Relaxed structures from a DFT study of the (11-23)[1-100] symmetric tilt grain boundary in hcp Ti

They can include metastable forms and reference structures, such as a clean host or a free molecule. Learned potentials proposed many of the starting structures, and made any amorphous part.

One form of the boundary (Ti46), relaxed in r2SCAN:
{"group": "P2_1/m", "cell": {"a": 5.085, "b": 24.858, "c": 6.883, "beta": 111.68}, "sites": [["Ti", "2e", 0.2554, 0.25, 0.3345], ["Ti", "2e", 0.3059, 0.25, 0.7569], ["Ti", "2e", 0.321, 0.75, 0.8215], ["Ti", "4f", 0.0143, 0.0913, 0.8873], ["Ti", "4f", 0.0534, 0.1316, 0.3075], ["Ti", "4f", 0.0553, 0.6965, 0.0461], ["Ti", "4f", 0.1875, 0.0166, 0.2112], ["Ti", "4f", 0.2253, 0.6917, 0.46], ["Ti", "4f", 0.2406, 0.0318, 0.6284], ["Ti", "4f", 0.3293, 0.576, 0.5277], ["Ti", "4f", 0.3767, 0.5509, 0.9459], ["Ti", "4f", 0.4251, 0.1398, 0.7282], ["Ti", "4f", 0.4704, 0.1504, 0.1514]]}

One form of the boundary (Ti94), relaxed in r2SCAN:
94
Lattice="5.0848 0 0 0 12.7915 0 0 0 25.0254" pbc="T T T"
Ti 4.439 11.339 0.232
Ti 2.14 4.803 0.272
Ti 1.27 2.167 0.856
Ti 3.721 8.614 0.965
Ti 4.549 5.868 1.35
Ti 2.037 12.291 1.52
Ti 1.149 9.606 1.825
Ti 3.691 3.185 2.032
Ti 4.58 0.5 2.337
Ti 2.007 6.923 2.507
Ti 1.178 4.178 2.892
Ti 3.813 10.625 3.001
Ti 1.896 1.453 3.624
Ti 4.682 7.988 3.585
Ti 3.814 5.297 4.021
Ti 1.099 11.613 4.162
Ti 2.053 8.956 4.428
Ti 4.619 2.564 4.617
Ti 3.692 12.699 5.05
Ti 1.213 6.17 5.194
Ti 2.053 3.51 5.437
Ti 4.323 10.207 5.822
Ti 3.889 7.325 6.129
Ti 0.77 0.854 6.712
Ti 4.298 4.38 6.717
Ti 1.248 8.4 6.879
Ti 1.822 11.059 6.885
Ti 3.291 1.779 7.008
Ti 2.419 6.002 7.794
Ti 1.271 3.256 8.185
Ti 3.814 9.26 8.185
Ti 3.814 12.171 8.185
Ti 0.123 6.002 8.576
Ti 4.337 1.779 9.362
Ti 1.295 8.4 9.491
Ti 0.72 11.059 9.485
Ti 1.773 0.854 9.658
Ti 3.329 4.38 9.653
Ti 3.738 7.325 10.241
Ti 3.305 10.207 10.548
Ti 0.49 3.51 10.933
Ti 1.329 6.17 11.176
Ti 3.935 12.699 11.319
Ti 3.009 2.564 11.753
Ti 0.489 8.956 11.941
Ti 1.443 11.613 12.207
Ti 3.813 5.297 12.349
Ti 0.646 1.453 12.745
Ti 2.945 7.988 12.785
Ti 3.815 10.625 13.369
Ti 1.364 4.178 13.478
Ti 0.536 6.923 13.863
Ti 3.048 0.5 14.033
Ti 3.936 3.185 14.338
Ti 1.394 9.606 14.545
Ti 0.505 12.291 14.85
Ti 3.078 5.868 15.02
Ti 3.907 8.614 15.404
Ti 1.272 2.167 15.514
Ti 0.403 4.803 16.097
Ti 3.188 11.339 16.137
Ti 1.271 7.495 16.534
Ti 3.986 1.179 16.675
Ti 3.032 3.836 16.941
Ti 0.466 10.228 17.13
Ti 1.393 0.092 17.563
Ti 3.871 6.621 17.706
Ti 3.032 9.281 17.95
Ti 0.762 2.585 18.335
Ti 1.196 5.466 18.642
Ti 0.787 8.411 19.229
Ti 4.315 11.938 19.225
Ti 3.263 1.732 19.398
Ti 3.837 4.391 19.392
Ti 1.794 11.012 19.521
Ti 2.665 6.789 20.307
Ti 1.271 0.62 20.698
Ti 1.271 3.532 20.698
Ti 3.814 9.535 20.698
Ti 4.962 6.789 21.089
Ti 0.748 11.012 21.874
Ti 4.365 1.732 21.997
Ti 3.79 4.391 22.004
Ti 1.756 8.411 22.166
Ti 3.312 11.938 22.171
Ti 1.347 5.466 22.753
Ti 1.78 2.585 23.061
Ti 4.595 9.281 23.446
Ti 3.756 6.621 23.689
Ti 1.15 0.092 23.832
Ti 2.076 10.228 24.265
Ti 4.595 3.836 24.454
Ti 3.641 1.179 24.72
Ti 1.271 7.495 24.861

One form of the boundary (Ti50), relaxed in r2SCAN:
{"group": "P2_1/m", "cell": {"a": 5.085, "b": 27.025, "c": 6.883, "beta": 111.68}, "sites": [["Ti", "2e", 0.1126, 0.75, 0.8999], ["Ti", "2e", 0.4645, 0.25, 0.2569], ["Ti", "2e", 0.484, 0.75, 0.3218], ["Ti", "4f", 0.0181, 0.6964, 0.539], ["Ti", "4f", 0.034, 0.0098, 0.7131], ["Ti", "4f", 0.1164, 0.5892, 0.6105], ["Ti", "4f", 0.1548, 0.2012, 0.8764], ["Ti", "4f", 0.171, 0.5643, 0.0256], ["Ti", "4f", 0.2221, 0.1061, 0.8061], ["Ti", "4f", 0.2603, 0.1418, 0.2295], ["Ti", "4f", 0.3196, 0.6573, 0.9278], ["Ti", "4f", 0.3617, 0.6482, 0.3499], ["Ti", "4f", 0.4066, 0.0356, 0.1327], ["Ti", "4f", 0.4441, 0.0483, 0.5488]]}

One form of the boundary (Ti50), relaxed in r2SCAN:
{"group": "P2_1/m", "cell": {"a": 5.085, "b": 27.017, "c": 6.883, "beta": 111.68}, "sites": [["Ti", "2e", 0.2879, 0.25, 0.4005], ["Ti", "2e", 0.2917, 0.75, 0.7559], ["Ti", "2e", 0.3382, 0.25, 0.8227], ["Ti", "4f", 0.0057, 0.5893, 0.8893], ["Ti", "4f", 0.021, 0.1964, 0.0396], ["Ti", "4f", 0.0836, 0.606, 0.3057], ["Ti", "4f", 0.1084, 0.1574, 0.4282], ["Ti", "4f", 0.1792, 0.5097, 0.2131], ["Ti", "4f", 0.2211, 0.7012, 0.3756], ["Ti", "4f", 0.2263, 0.5355, 0.6327], ["Ti", "4f", 0.3546, 0.0643, 0.526], ["Ti", "4f", 0.3958, 0.0483, 0.9515], ["Ti", "4f", 0.4688, 0.6418, 0.7291], ["Ti", "4f", 0.4882, 0.1481, 0.8504]]}

One form of the boundary (Ti50), relaxed in r2SCAN:
{"group": "P2_1/m", "cell": {"a": 5.085, "b": 27.016, "c": 6.883, "beta": 111.68}, "sites": [["Ti", "2e", 0.1626, 0.25, 0.1782], ["Ti", "2e", 0.2073, 0.75, 0.2432], ["Ti", "2e", 0.213, 0.25, 0.6002], ["Ti", "4f", 0.0123, 0.1481, 0.1502], ["Ti", "4f", 0.0305, 0.6418, 0.2703], ["Ti", "4f", 0.1044, 0.0483, 0.0486], ["Ti", "4f", 0.1455, 0.0644, 0.4742], ["Ti", "4f", 0.2736, 0.5355, 0.3672], ["Ti", "4f", 0.278, 0.7012, 0.6236], ["Ti", "4f", 0.3206, 0.5097, 0.7869], ["Ti", "4f", 0.3924, 0.1574, 0.5724], ["Ti", "4f", 0.4164, 0.606, 0.694], ["Ti", "4f", 0.4797, 0.1964, 0.9611], ["Ti", "4f", 0.4938, 0.5892, 0.1104]]}

One form of the boundary (Ti50), relaxed in r2SCAN:
{"group": "P2_1/m", "cell": {"a": 5.085, "b": 27.019, "c": 6.883, "beta": 111.68}, "sites": [["Ti", "2e", 0.0155, 0.75, 0.1776], ["Ti", "2e", 0.036, 0.25, 0.2438], ["Ti", "2e", 0.3871, 0.75, 0.5997], ["Ti", "4f", 0.0557, 0.0483, 0.9514], ["Ti", "4f", 0.0936, 0.0355, 0.3673], ["Ti", "4f", 0.1377, 0.6481, 0.1497], ["Ti", "4f", 0.18, 0.6573, 0.5719], ["Ti", "4f", 0.2399, 0.1418, 0.2708], ["Ti", "4f", 0.2779, 0.106, 0.6942], ["Ti", "4f", 0.3286, 0.5643, 0.4741], ["Ti", "4f", 0.3456, 0.2012, 0.6242], ["Ti", "4f", 0.3835, 0.5893, 0.8894], ["Ti", "4f", 0.4662, 0.0097, 0.7869], ["Ti", "4f", 0.4814, 0.6964, 0.9606]]}

One form of the boundary (Ti94), relaxed in r2SCAN:
94
Lattice="5.0848 0 0 0 12.7915 0 0 0 24.9608" pbc="T T T"
Ti 3.296 2.671 0.246
Ti 0.721 9.082 0.223
Ti 2.359 0 0.722
Ti 5.04 6.396 0.722
Ti 0.721 3.71 1.222
Ti 3.296 10.12 1.199
Ti 5.035 0.989 1.723
Ti 2.473 7.452 1.771
Ti 3.382 4.82 2.394
Ti 0.689 11.022 2.422
Ti 2.464 2.146 2.886
Ti 4.928 8.362 2.895
Ti 0.828 5.687 3.275
Ti 3.33 12.163 3.323
Ti 4.998 2.919 3.912
Ti 2.464 9.482 3.874
Ti 0.748 0.269 4.259
Ti 3.07 6.973 4.575
Ti 2.764 4.107 4.993
Ti 3.038 1.175 5.519
Ti 4.602 10.471 5.479
Ti 0.547 7.916 5.644
Ti 0.077 5.262 5.679
Ti 2.045 11.381 5.778
Ti 1.122 2.788 6.49
Ti 0 0.049 6.962
Ti 2.542 6.096 6.962
Ti 2.542 8.996 6.962
Ti 3.963 2.788 7.435
Ti 3.04 11.381 8.147
Ti 5.008 5.262 8.245
Ti 4.538 7.916 8.281
Ti 2.047 1.175 8.405
Ti 0.483 10.471 8.446
Ti 2.321 4.107 8.932
Ti 2.015 6.973 9.35
Ti 4.337 0.269 9.666
Ti 0.087 2.919 10.013
Ti 2.621 9.482 10.05
Ti 1.755 12.163 10.601
Ti 4.256 5.687 10.65
Ti 2.621 2.146 11.038
Ti 0.157 8.362 11.029
Ti 1.703 4.82 11.531
Ti 4.395 11.022 11.503
Ti 0.05 0.989 12.201
Ti 2.612 7.452 12.154
Ti 4.364 3.71 12.703
Ti 1.789 10.12 12.726
Ti 2.726 0 13.203
Ti 0.045 6.396 13.203
Ti 1.789 2.671 13.679
Ti 4.364 9.082 13.702
Ti 0.05 11.802 14.204
Ti 2.612 5.34 14.251
Ti 4.395 1.769 14.902
Ti 1.703 7.972 14.874
Ti 0.157 4.43 15.376
Ti 2.621 10.645 15.367
Ti 1.755 0.628 15.804
Ti 4.256 7.105 15.755
Ti 2.621 3.309 16.355
Ti 0.087 9.872 16.393
Ti 4.337 12.522 16.739
Ti 2.015 5.818 17.055
Ti 2.321 8.685 17.473
Ti 0.483 2.321 17.959
Ti 2.047 11.617 18
Ti 4.538 4.875 18.124
Ti 5.008 7.529 18.16
Ti 3.04 1.411 18.258
Ti 3.963 10.004 18.97
Ti 2.542 3.795 19.443
Ti 2.542 6.696 19.443
Ti 0 12.743 19.443
Ti 1.122 10.004 19.915
Ti 2.045 1.411 20.627
Ti 0.077 7.529 20.726
Ti 0.547 4.875 20.761
Ti 4.602 2.321 20.926
Ti 3.038 11.617 20.886
Ti 2.764 8.685 21.412
Ti 3.07 5.818 21.83
Ti 0.748 12.522 22.146
Ti 2.464 3.309 22.531
Ti 4.998 9.872 22.493
Ti 3.33 0.628 23.082
Ti 0.828 7.105 23.13
Ti 4.928 4.43 23.51
Ti 2.464 10.645 23.519
Ti 0.689 1.769 23.983
Ti 3.382 7.972 24.011
Ti 2.473 5.34 24.634
Ti 5.035 11.802 24.682

The cleaved cell (Ti50, net moment 0.9 μB), relaxed in r2SCAN:
50
Lattice="5.0848 0 0 2.5424 6.3957 0 0 0 40.0164" pbc="T T F"
Ti 4.625 3.535 7.01
Ti 7.009 5.035 7.676
Ti 2.542 2.239 8.102
Ti 4.529 5.868 8.783
Ti 5.484 3.229 9.374
Ti 4.508 0.583 9.573
Ti 2.901 4.224 10.171
Ti 2.128 1.519 10.806
Ti 5.453 5.26 11.341
Ti 4.58 2.553 11.956
Ti 2.886 6.267 12.314
Ti 2.045 3.582 12.889
Ti 2.875 0.878 13.485
Ti 4.586 4.581 14.007
Ti 5.454 1.881 14.542
Ti 7.139 5.584 15.034
Ti 2.895 2.901 15.572
Ti 2.06 0.206 16.138
Ti 5.441 3.904 16.663
Ti 4.584 1.213 17.188
Ti 2.895 4.915 17.709
Ti 2.052 2.227 18.244
Ti 5.44 5.929 18.79
Ti 4.592 3.234 19.318
Ti 0.358 0.541 19.844
Ti 2.053 4.245 20.376
Ti 2.896 1.554 20.91
Ti 4.592 5.258 21.445
Ti 5.442 2.564 21.974
Ti 7.135 6.265 22.504
Ti 2.898 3.574 23.04
Ti 2.05 0.881 23.573
Ti 5.442 4.587 24.1
Ti 4.594 1.889 24.632
Ti 2.893 5.595 25.168
Ti 2.049 2.901 25.704
Ti 2.899 0.214 26.245
Ti 4.589 3.91 26.752
Ti 5.437 1.218 27.291
Ti 2.058 4.91 27.83
Ti 2.889 2.234 28.379
Ti 4.584 5.92 28.898
Ti 5.434 3.236 29.405
Ti 4.575 0.525 29.952
Ti 2.828 4.267 30.559
Ti 2.005 1.53 31.004
Ti 5.439 5.257 31.612
Ti 4.551 2.558 31.897
Ti 2.865 6.238 32.557
Ti 1.995 3.304 33.006

The cleaved cell (Ti50, net moment 0.2 μB), relaxed in r2SCAN under constraints:
50
Lattice="5.0848 0 0 2.5424 6.3957 0 0 0 40.0164" pbc="T T F"
Ti 3.005 1.76 7.01
Ti 2.128 4.678 7.462
Ti 0.455 1.001 8.113
Ti 4.641 3.704 8.388
Ti 5.541 6.379 9.008
Ti 2.17 2.712 9.47
Ti 2.976 5.369 10.062
Ti 4.634 1.683 10.595
Ti 5.491 4.372 11.084
Ti 2.117 0.691 11.634
Ti 2.93 3.36 12.232
Ti 7.179 6.048 12.715
Ti 5.519 2.353 13.219
Ti 4.681 5.04 13.734
Ti 2.913 1.363 14.302
Ti 2.085 4.047 14.998
Ti 0.407 0.311 15.343
Ti 4.619 3.033 15.778
Ti 5.397 5.689 16.449
Ti 2.19 1.957 16.903
Ti 3.075 4.667 17.869
Ti 4.766 0.96 18.041
Ti 5.625 3.661 18.29
Ti 5.081 6.147 19.345
Ti 2.714 2.407 19.474
Ti 5.459 1.14 20.793
Ti 4.642 3.839 20.793
Ti 2.107 4.84 20.793
Ti 2.714 2.407 22.111
Ti 5.081 6.147 22.24
Ti 5.625 3.661 23.295
Ti 4.766 0.96 23.545
Ti 3.075 4.667 23.716
Ti 2.19 1.957 24.682
Ti 5.397 5.689 25.136
Ti 4.619 3.033 25.807
Ti 0.407 0.311 26.243
Ti 2.085 4.047 26.587
Ti 2.913 1.363 27.283
Ti 4.696 5.027 27.835
Ti 5.516 2.361 28.396
Ti 7.176 6.043 28.875
Ti 2.939 3.367 29.326
Ti 2.102 0.669 29.932
Ti 5.405 4.409 30.56
Ti 4.585 1.675 31.001
Ti 2.95 5.402 31.584
Ti 2.065 2.7 31.847
Ti 5.458 6.391 32.547
Ti 4.597 3.442 33.007

The cleaved cell (Ti50, net moment 2.1 μB), relaxed in r2SCAN under constraints:
50
Lattice="5.0848 0 0 2.5424 6.3957 0 0 0 40.0164" pbc="T T F"
Ti 5.547 2.764 7.027
Ti 4.675 5.706 7.48
Ti 2.988 2.02 8.154
Ti 2.101 4.719 8.436
Ti 0.458 0.996 9.036
Ti 4.716 3.73 9.472
Ti 5.503 6.387 10.089
Ti 2.114 2.694 10.658
Ti 2.964 5.38 11.153
Ti 4.638 1.689 11.654
Ti 5.473 4.372 12.188
Ti 2.111 0.685 12.753
Ti 2.944 3.371 13.345
Ti 7.177 6.057 13.796
Ti 5.518 2.359 14.304
Ti 4.691 5.039 14.847
Ti 2.913 1.363 15.403
Ti 2.085 4.047 16.099
Ti 0.407 0.311 16.444
Ti 4.619 3.033 16.879
Ti 5.397 5.689 17.55
Ti 2.19 1.957 18.004
Ti 3.075 4.667 18.97
Ti 4.766 0.96 19.142
Ti 5.625 3.661 19.391
Ti 5.081 6.147 20.446
Ti 2.714 2.407 20.575
Ti 5.459 1.14 21.893
Ti 4.642 3.839 21.893
Ti 2.107 4.84 21.893
Ti 2.714 2.407 23.212
Ti 5.081 6.147 23.341
Ti 5.625 3.661 24.396
Ti 4.766 0.96 24.645
Ti 3.075 4.667 24.817
Ti 2.19 1.957 25.783
Ti 5.397 5.689 26.237
Ti 4.619 3.033 26.908
Ti 0.407 0.311 27.343
Ti 2.085 4.047 27.688
Ti 2.913 1.363 28.384
Ti 4.678 5.023 28.943
Ti 5.515 2.354 29.472
Ti 7.154 6.027 29.972
Ti 2.9 3.376 30.509
Ti 2.062 0.647 30.996
Ti 5.486 4.35 31.651
Ti 4.588 1.648 31.935
Ti 2.934 5.33 32.551
Ti 2.051 2.446 32.99
